Relaxed structures from a DFT study of these cases:
- the reaction Ga* + 3 F* → Ga vacancy + GaF3(g) at a top Ga atom (originally bonded to 5 F) on GaF3(01-12) at its fivefold site
- the reaction Ga* + 3 F* + Hhfac(g) → Ga vacancy + GaF2(hfac)(g) + HF(g) at a top Ga atom (originally bonded to 5 F) on GaF3(01-12) at its fivefold site
- the vacancy left by removing a top Ga atom (originally bonded to 5 F) and 3 F on GaF3(01-12) at its fivefold site
- the reaction Ga(hfac)* + 2 F* → Ga vacancy + GaF2(hfac)(g) at a top Ga atom (originally bonded to 5 F) on GaF3(01-12) at its fivefold site
- the reaction Ga* + F* + Hhfac(g) → Ga(hfac)* + HF(g) at a top Ga atom (originally bonded to 5 F) on GaF3(01-12) at its fivefold site
- the etch reaction GaF3(s) + Hhfac(g) → GaF2(hfac)(g) + HF(g) of bulk GaF3 (R-3c)
- a top Ga atom (originally bonded to 5 F) carrying 1 hfac (the surface has 1 F fewer) on GaF3(01-12) at its fivefold site

They can include metastable forms and reference structures, such as a clean host or a free molecule. Learned potentials proposed many of the starting structures, and made any amorphous part.

A slab (C5F149Ga48HO2), relaxed in r2SCAN+rVV10 with the first 56 atoms held:
205
Lattice="14.2072 0 0 0.9766 14.1736 0 0 0 30" pbc="T T F"
F 6.819 0.623 6
F 13.922 0.623 6
F 3.511 4.167 6.001
F 10.614 4.166 6
F 7.306 7.71 6
F 14.411 7.71 6
F 3.999 11.253 6
F 11.103 11.253 6
F 2.131 0.551 7.268
F 9.235 0.551 7.268
F 4.355 1.89 7.332
F 11.459 1.89 7.331
F 5.927 4.095 7.269
F 13.031 4.095 7.268
F 1.047 5.433 7.332
F 8.151 5.433 7.331
F 2.62 7.638 7.269
F 9.723 7.638 7.268
F 4.843 8.977 7.332
F 11.947 8.977 7.331
F 6.415 11.182 7.269
F 13.519 11.181 7.269
F 1.536 12.52 7.332
F 8.639 12.52 7.331
Ga 0.254 0.226 7.605
Ga 7.357 0.226 7.605
Ga 4.05 3.77 7.606
Ga 11.153 3.77 7.605
Ga 0.742 7.313 7.606
Ga 7.846 7.313 7.605
Ga 4.538 10.857 7.606
Ga 11.642 10.857 7.605
Ga 3.792 0.278 8.02
Ga 10.896 0.278 8.02
Ga 0.484 3.821 8.02
Ga 7.588 3.821 8.02
Ga 4.28 7.365 8.02
Ga 11.384 7.365 8.02
Ga 0.973 10.908 8.02
Ga 8.076 10.908 8.02
F 7.137 2.047 8.249
F 14.241 2.047 8.249
F 2.252 3.317 8.225
F 9.355 3.317 8.225
F 3.829 5.591 8.25
F 10.933 5.591 8.249
F 6.048 6.86 8.226
F 13.151 6.86 8.225
F 7.626 9.134 8.249
F 14.729 9.134 8.25
F 2.74 10.403 8.226
F 9.844 10.403 8.225
F 4.318 12.678 8.249
F 11.421 12.678 8.249
F 6.536 13.947 8.225
F 13.639 13.947 8.225
F 4.58 3.442 9.462
F 11.664 3.454 9.475
F 1.239 7.014 9.499
F 8.371 6.991 9.464
F 5.062 10.536 9.465
F 12.16 10.535 9.466
F 1.753 14.068 9.46
F 8.854 14.079 9.466
F 3.417 0.878 9.711
F 10.518 0.877 9.71
F 7.224 4.422 9.713
F 14.307 4.431 9.698
F 3.922 7.965 9.712
F 11.023 7.971 9.71
F 7.702 11.511 9.709
F 14.803 11.5 9.711
F 1.015 2.23 10.837
F 2.471 4.42 10.838
F 5.767 0.886 10.862
F 12.868 0.884 10.854
F 8.117 2.244 10.878
F 9.572 4.434 10.889
F 4.835 5.777 10.871
F 11.912 5.783 10.884
F 6.266 7.978 10.857
F 13.376 7.977 10.928
F 1.502 9.32 10.916
F 8.606 9.334 10.873
F 2.949 11.516 10.851
F 10.048 11.522 10.858
F 5.295 12.875 10.879
F 12.398 12.874 10.872
Ga 0.465 0.462 11.208
Ga 7.571 0.469 11.218
Ga 4.273 4.011 11.212
Ga 11.377 4.008 11.243
Ga 8.064 7.556 11.216
Ga 4.748 11.094 11.218
Ga 11.853 11.098 11.218
Ga 0.973 7.543 11.298
Ga 0.724 4.003 11.44
Ga 4.023 0.473 11.479
Ga 11.127 0.471 11.478
Ga 7.825 4.019 11.483
Ga 4.529 7.553 11.483
Ga 11.618 7.563 11.474
Ga 1.204 11.099 11.477
Ga 8.308 11.106 11.479
F 2.213 0.059 11.831
F 9.317 0.053 11.83
F 3.737 2.303 11.838
F 10.833 2.294 11.841
F 6.017 3.593 11.832
F 13.13 3.571 11.813
F 0.427 5.808 11.844
F 7.529 5.847 11.842
F 2.741 7.092 11.812
F 9.806 7.142 11.823
F 4.227 9.383 11.841
F 11.311 9.394 11.836
F 6.5 10.686 11.828
F 13.598 10.688 11.833
F 0.907 12.934 11.827
F 8.014 12.934 11.841
F 0.093 1.108 12.978
F 7.197 1.105 12.989
F 3.895 4.641 12.987
F 11.048 4.617 13.029
F 7.706 8.197 12.987
F 4.389 11.739 12.987
F 11.47 11.743 12.984
F 0.709 8.098 13.091
F 4.556 0.144 13.242
F 11.665 0.118 13.235
F 1.29 3.588 13.175
F 8.358 3.673 13.24
F 5.089 7.207 13.232
F 12.107 7.221 13.227
F 1.764 10.801 13.22
F 8.839 10.768 13.24
F 11.966 2.419 14.437
F 13.417 4.567 14.421
F 1.568 5.899 14.387
F 3.024 8.116 14.423
F 13.849 11.705 14.425
F 2.467 1.041 14.46
F 9.573 1.023 14.45
F 4.844 2.45 14.498
F 6.277 4.571 14.461
F 8.663 5.984 14.476
F 10.063 8.128 14.503
F 5.361 9.534 14.464
F 12.425 9.546 14.483
F 6.753 11.668 14.467
F 2.039 13.081 14.458
F 9.128 13.075 14.485
Ga 0.669 0.694 14.661
Ga 7.77 0.698 14.678
Ga 11.604 4.21 14.744
Ga 4.474 4.25 14.675
Ga 8.261 7.78 14.678
Ga 4.949 11.321 14.678
Ga 12.058 11.344 14.67
Ga 1.26 7.721 14.877
Ga 0.997 4.2 14.973
Ga 4.27 0.675 15.1
Ga 11.376 0.68 15.084
Ga 8.084 4.221 15.092
Ga 4.776 7.774 15.093
Ga 11.872 7.773 15.072
Ga 1.443 11.315 15.071
Ga 8.553 11.307 15.099
F 13.679 7.265 15.245
F 0.919 9.52 15.329
F 6.124 0.251 15.38
F 13.243 0.269 15.386
F 0.521 2.393 15.419
F 7.613 2.37 15.438
F 2.813 3.786 15.378
F 9.925 3.768 15.37
F 4.309 5.911 15.447
F 11.421 5.911 15.438
F 6.629 7.308 15.368
F 8.094 9.457 15.437
F 3.307 10.87 15.37
F 10.413 10.888 15.376
F 4.786 13.002 15.433
F 11.897 13.011 15.447
F 3.9 1.239 16.707
F 11.019 1.248 16.693
O 0.704 4.787 16.72
F 7.741 4.775 16.708
O 1.657 7.39 16.731
F 4.514 8.347 16.716
F 11.61 8.266 16.729
F 1.107 11.912 16.675
F 8.208 11.864 16.712
F 12.405 3.723 16.772
C 14.058 5.282 17.519
C 0.889 7.473 17.722
C 12.908 4.346 17.921
C 14.149 6.518 18.124
F 14.085 9.532 18.193
F 2.047 9.466 18.27
F 11.896 4.961 18.496
C 0.943 8.789 18.529
F 13.338 3.362 18.689
H 13.448 6.782 18.903
F 0.877 8.541 19.845

A slab (C5F149Ga48HO2), relaxed in r2SCAN+rVV10 with the first 56 atoms held:
205
Lattice="14.2072 0 0 0.9766 14.1736 0 0 0 30" pbc="T T F"
F 6.819 0.623 6
F 13.922 0.623 6
F 3.511 4.167 6.001
F 10.614 4.166 6
F 7.306 7.71 6
F 14.411 7.71 6
F 3.999 11.253 6
F 11.103 11.253 6
F 2.131 0.551 7.268
F 9.235 0.551 7.268
F 4.355 1.89 7.332
F 11.459 1.89 7.331
F 5.927 4.095 7.269
F 13.031 4.095 7.268
F 1.047 5.433 7.332
F 8.151 5.433 7.331
F 2.62 7.638 7.269
F 9.723 7.638 7.268
F 4.843 8.977 7.332
F 11.947 8.977 7.331
F 6.415 11.182 7.269
F 13.519 11.181 7.269
F 1.536 12.52 7.332
F 8.639 12.52 7.331
Ga 0.254 0.226 7.605
Ga 7.357 0.226 7.605
Ga 4.05 3.77 7.606
Ga 11.153 3.77 7.605
Ga 0.742 7.313 7.606
Ga 7.846 7.313 7.605
Ga 4.538 10.857 7.606
Ga 11.642 10.857 7.605
Ga 3.792 0.278 8.02
Ga 10.896 0.278 8.02
Ga 0.484 3.821 8.02
Ga 7.588 3.821 8.02
Ga 4.28 7.365 8.02
Ga 11.384 7.365 8.02
Ga 0.973 10.908 8.02
Ga 8.076 10.908 8.02
F 7.137 2.047 8.249
F 14.241 2.047 8.249
F 2.252 3.317 8.225
F 9.355 3.317 8.225
F 3.829 5.591 8.25
F 10.933 5.591 8.249
F 6.048 6.86 8.226
F 13.151 6.86 8.225
F 7.626 9.134 8.249
F 14.729 9.134 8.25
F 2.74 10.403 8.226
F 9.844 10.403 8.225
F 4.318 12.678 8.249
F 11.421 12.678 8.249
F 6.536 13.947 8.225
F 13.639 13.947 8.225
F 4.574 3.437 9.46
F 11.671 3.447 9.465
F 1.235 7.018 9.503
F 8.377 6.987 9.458
F 5.055 10.543 9.476
F 12.165 10.537 9.466
F 1.751 14.072 9.463
F 8.855 14.079 9.467
F 3.417 0.874 9.711
F 10.518 0.879 9.709
F 7.215 4.422 9.71
F 14.319 4.411 9.712
F 3.9 7.984 9.696
F 11.027 7.973 9.711
F 7.706 11.512 9.71
F 14.812 11.499 9.715
F 4.826 5.774 10.835
F 6.267 7.974 10.825
F 5.768 0.885 10.859
F 12.868 0.887 10.856
F 1.015 2.232 10.868
F 8.114 2.246 10.88
F 2.462 4.417 10.857
F 9.563 4.43 10.863
F 11.911 5.788 10.871
F 13.376 7.985 10.933
F 1.504 9.32 10.929
F 8.615 9.332 10.868
F 2.957 11.515 10.879
F 10.054 11.524 10.856
F 5.298 12.868 10.893
F 12.4 12.878 10.873
Ga 0.466 0.462 11.213
Ga 7.57 0.468 11.219
Ga 4.266 4.009 11.208
Ga 11.371 4.013 11.218
Ga 8.065 7.557 11.205
Ga 4.758 11.091 11.243
Ga 11.858 11.1 11.217
Ga 0.97 7.542 11.306
Ga 4.524 7.549 11.436
Ga 4.023 0.471 11.479
Ga 11.127 0.476 11.479
Ga 0.719 4.002 11.483
Ga 7.821 4.021 11.48
Ga 11.62 7.564 11.479
Ga 1.207 11.1 11.482
Ga 8.316 11.104 11.478
F 2.214 0.05 11.829
F 9.318 0.057 11.83
F 3.736 2.302 11.837
F 10.83 2.303 11.838
F 6.012 3.601 11.83
F 13.113 3.582 11.825
F 0.417 5.815 11.849
F 7.529 5.851 11.836
F 2.743 7.09 11.805
F 9.806 7.141 11.816
F 4.234 9.368 11.836
F 11.314 9.396 11.837
F 6.515 10.672 11.826
F 13.601 10.693 11.84
F 0.907 12.933 11.833
F 8.019 12.932 11.843
F 0.086 1.094 12.983
F 7.201 1.106 12.991
F 10.995 4.643 12.988
F 3.899 4.657 12.978
F 7.685 8.198 12.974
F 4.426 11.704 13.027
F 11.483 11.75 12.983
F 0.712 8.093 13.106
F 4.574 0.143 13.231
F 11.657 0.14 13.239
F 1.257 3.626 13.233
F 8.348 3.686 13.243
F 5.111 7.166 13.169
F 12.128 7.209 13.228
F 1.758 10.806 13.231
F 8.857 10.761 13.236
F 2.471 1.041 14.42
F 13.372 4.559 14.444
F 1.571 5.913 14.421
F 3.039 8.146 14.392
F 10.062 8.125 14.421
F 5.353 9.504 14.408
F 9.569 1.032 14.464
F 11.945 2.445 14.491
F 4.858 2.451 14.461
F 6.264 4.582 14.467
F 8.639 5.993 14.486
F 12.446 9.546 14.456
F 6.786 11.664 14.457
F 13.859 11.71 14.47
F 2.041 13.08 14.51
F 9.134 13.077 14.485
Ga 0.67 0.704 14.67
Ga 7.767 0.7 14.682
Ga 4.464 4.248 14.666
Ga 11.572 4.249 14.68
Ga 8.271 7.793 14.657
Ga 4.997 11.318 14.742
Ga 12.062 11.335 14.666
Ga 1.247 7.698 14.896
Ga 4.779 7.758 14.969
Ga 4.265 0.695 15.078
Ga 11.374 0.681 15.099
Ga 0.972 4.218 15.084
Ga 8.071 4.223 15.1
Ga 11.872 7.773 15.075
Ga 1.446 11.313 15.074
Ga 8.577 11.308 15.095
F 6.605 7.343 15.346
F 13.675 7.297 15.311
F 0.945 9.506 15.349
F 13.231 0.248 15.372
F 6.122 0.254 15.381
F 0.522 2.364 15.439
F 7.609 2.377 15.442
F 2.845 3.799 15.393
F 9.921 3.792 15.374
F 11.392 5.917 15.436
F 4.321 5.954 15.413
F 8.098 9.453 15.439
F 3.315 10.846 15.361
F 10.422 10.869 15.364
F 4.775 13.031 15.409
F 11.884 13.005 15.435
F 11.019 1.228 16.712
F 3.897 1.267 16.682
F 0.591 4.716 16.708
F 7.703 4.793 16.705
O 1.847 7.395 16.704
O 4.555 8.341 16.726
F 11.464 8.36 16.666
F 1.179 11.807 16.731
F 8.26 11.85 16.72
F 5.596 10.802 16.787
C 3.994 9.174 17.499
C 1.803 8.123 17.726
C 4.917 10.328 17.925
F 13.781 7.389 18.082
C 2.749 9.093 18.084
F 4.284 11.359 18.441
C 0.632 7.879 18.702
F 5.865 9.917 18.744
H 2.493 9.798 18.861
F 14.492 9.01 19.33
F 1.044 6.997 19.626

A slab (C5F149Ga48HO2), relaxed in r2SCAN+rVV10 with the first 56 atoms held:
205
Lattice="14.2072 0 0 0.9766 14.1736 0 0 0 30" pbc="T T F"
F 6.819 0.623 6
F 13.922 0.623 6
F 3.511 4.167 6.001
F 10.614 4.166 6
F 7.306 7.71 6
F 14.411 7.71 6
F 3.999 11.253 6
F 11.103 11.253 6
F 2.131 0.551 7.268
F 9.235 0.551 7.268
F 4.355 1.89 7.332
F 11.459 1.89 7.331
F 5.927 4.095 7.269
F 13.031 4.095 7.268
F 1.047 5.433 7.332
F 8.151 5.433 7.331
F 2.62 7.638 7.269
F 9.723 7.638 7.268
F 4.843 8.977 7.332
F 11.947 8.977 7.331
F 6.415 11.182 7.269
F 13.519 11.181 7.269
F 1.536 12.52 7.332
F 8.639 12.52 7.331
Ga 0.254 0.226 7.605
Ga 7.357 0.226 7.605
Ga 4.05 3.77 7.606
Ga 11.153 3.77 7.605
Ga 0.742 7.313 7.606
Ga 7.846 7.313 7.605
Ga 4.538 10.857 7.606
Ga 11.642 10.857 7.605
Ga 3.792 0.278 8.02
Ga 10.896 0.278 8.02
Ga 0.484 3.821 8.02
Ga 7.588 3.821 8.02
Ga 4.28 7.365 8.02
Ga 11.384 7.365 8.02
Ga 0.973 10.908 8.02
Ga 8.076 10.908 8.02
F 7.137 2.047 8.249
F 14.241 2.047 8.249
F 2.252 3.317 8.225
F 9.355 3.317 8.225
F 3.829 5.591 8.25
F 10.933 5.591 8.249
F 6.048 6.86 8.226
F 13.151 6.86 8.225
F 7.626 9.134 8.249
F 14.729 9.134 8.25
F 2.74 10.403 8.226
F 9.844 10.403 8.225
F 4.318 12.678 8.249
F 11.421 12.678 8.249
F 6.536 13.947 8.225
F 13.639 13.947 8.225
F 4.575 3.439 9.462
F 11.672 3.446 9.465
F 1.234 7.018 9.502
F 8.375 6.989 9.461
F 5.066 10.535 9.463
F 12.161 10.538 9.469
F 1.751 14.072 9.464
F 8.855 14.079 9.467
F 3.419 0.879 9.71
F 10.521 0.877 9.711
F 7.217 4.421 9.711
F 14.318 4.412 9.711
F 3.906 7.983 9.698
F 11.026 7.971 9.711
F 7.706 11.51 9.711
F 14.806 11.496 9.715
F 4.828 5.775 10.841
F 6.267 7.977 10.833
F 5.77 0.886 10.861
F 12.871 0.884 10.86
F 1.016 2.232 10.865
F 8.117 2.245 10.88
F 2.465 4.417 10.858
F 9.565 4.429 10.864
F 11.911 5.786 10.871
F 13.374 7.984 10.931
F 1.505 9.32 10.927
F 8.608 9.334 10.873
F 2.951 11.511 10.853
F 10.052 11.522 10.864
F 5.299 12.872 10.874
F 12.4 12.874 10.877
Ga 0.468 0.461 11.216
Ga 7.573 0.468 11.219
Ga 4.269 4.011 11.211
Ga 11.373 4.011 11.218
Ga 8.064 7.556 11.21
Ga 4.752 11.094 11.213
Ga 11.857 11.097 11.223
Ga 0.968 7.543 11.306
Ga 4.523 7.552 11.444
Ga 4.026 0.472 11.478
Ga 11.13 0.473 11.481
Ga 0.721 4.002 11.478
Ga 7.823 4.02 11.481
Ga 11.62 7.562 11.481
Ga 1.207 11.097 11.484
Ga 8.312 11.105 11.482
F 2.219 0.05 11.827
F 9.32 0.054 11.83
F 3.74 2.302 11.841
F 10.833 2.3 11.838
F 6.015 3.599 11.832
F 13.115 3.581 11.825
F 0.415 5.814 11.846
F 7.529 5.848 11.838
F 2.741 7.089 11.798
F 9.806 7.14 11.819
F 4.235 9.379 11.831
F 11.312 9.393 11.839
F 6.502 10.687 11.828
F 13.602 10.69 11.842
F 0.912 12.93 11.834
F 8.017 12.933 11.844
F 0.098 1.093 12.987
F 7.206 1.103 12.991
F 10.999 4.64 12.989
F 3.907 4.659 12.983
F 7.693 8.196 12.981
F 4.384 11.738 12.982
F 11.481 11.742 12.99
F 0.705 8.103 13.1
F 4.571 0.132 13.233
F 11.664 0.134 13.24
F 1.265 3.618 13.225
F 8.35 3.683 13.243
F 5.11 7.177 13.177
F 12.121 7.206 13.231
F 1.767 10.804 13.235
F 8.841 10.762 13.244
F 3.04 8.155 14.333
F 2.483 1.03 14.438
F 1.575 5.915 14.381
F 5.347 9.523 14.411
F 9.576 1.022 14.458
F 4.863 2.448 14.468
F 11.953 2.438 14.484
F 13.379 4.549 14.451
F 6.27 4.583 14.473
F 8.637 5.987 14.495
F 10.06 8.114 14.456
F 12.435 9.537 14.465
F 6.759 11.647 14.46
F 13.859 11.687 14.466
F 2.048 13.078 14.496
F 9.133 13.068 14.493
Ga 0.679 0.701 14.677
Ga 7.777 0.694 14.68
Ga 4.474 4.249 14.67
Ga 11.577 4.239 14.679
Ga 8.263 7.787 14.669
Ga 4.959 11.33 14.667
Ga 12.06 11.328 14.676
Ga 1.255 7.702 14.889
Ga 4.75 7.771 14.984
Ga 4.278 0.685 15.086
Ga 11.382 0.675 15.099
Ga 0.987 4.225 15.065
Ga 8.078 4.216 15.103
Ga 11.88 7.762 15.083
Ga 1.453 11.309 15.085
Ga 8.562 11.302 15.105
F 6.59 7.341 15.336
F 13.69 7.286 15.292
F 6.131 0.247 15.374
F 13.24 0.25 15.374
F 0.538 2.37 15.44
F 7.615 2.369 15.439
F 2.855 3.799 15.393
F 9.927 3.781 15.371
F 11.401 5.905 15.439
F 4.324 5.957 15.434
F 8.093 9.448 15.448
F 0.974 9.499 15.374
F 3.336 10.858 15.388
F 10.412 10.877 15.38
F 4.802 13.005 15.428
F 11.894 13.001 15.44
O 2.063 7.381 16.595
F 11.023 1.233 16.707
F 3.923 1.253 16.692
F 0.643 4.765 16.688
F 7.714 4.773 16.713
F 11.511 8.333 16.688
O 4.639 8.529 16.678
F 1.16 11.858 16.715
F 8.184 11.85 16.714
C 2.08 7.581 17.832
F 13.938 7.236 17.927
C 4.33 8.534 17.908
F 5.529 10.517 18.251
C 3.191 8.065 18.532
F 6.576 8.65 18.598
C 0.824 7.258 18.671
C 5.4 9.27 18.731
F 0.99 6.067 19.256
F 0.664 8.175 19.637
H 3.114 8.186 19.601
F 5.101 9.345 20.026
